Relaxed crystal structures

Zr4AlSnC2 (P-6m2), relaxed in r2SCAN:
{"group": "P-6m2", "cell": {"a": 3.35, "c": 14.589}, "sites": [["Zr", "2g", 0, 0, 0.3332], ["Zr", "2h", "1/3", "2/3", 0.1614], ["Al", "1a", 0, 0, 0], ["Sn", "1d", "1/3", "2/3", 0.5], ["C", "2i", "2/3", "1/3", 0.2477]]}

Zr2AlGe (Amm2), relaxed in r2SCAN:
{"group": "Amm2", "cell": {"a": 3.874, "b": 3.867, "c": 10.257}, "sites": [["Zr", "2a", 0, 0, 0.1445], ["Zr", "2b", 0.5, 0, 0.8544], ["Al", "2a", 0, 0, 0.4178], ["Ge", "2b", 0.5, 0, 0.5791]]}

Zr4Al3Ge (Pmm2), relaxed in r2SCAN:
{"group": "Pmm2", "cell": {"a": 3.913, "b": 3.878, "c": 10.362}, "sites": [["Zr", "1a", 0, 0, 0.156], ["Zr", "1b", 0, 0.5, 0.6542], ["Zr", "1c", 0.5, 0, 0.8609], ["Zr", "1d", 0.5, 0.5, 0.3663], ["Al", "1a", 0, 0, 0.4295], ["Al", "1b", 0, 0.5, 0.9291], ["Ge", "1c", 0.5, 0, 0.5888], ["Al", "1d", 0.5, 0.5, 0.0876]]}
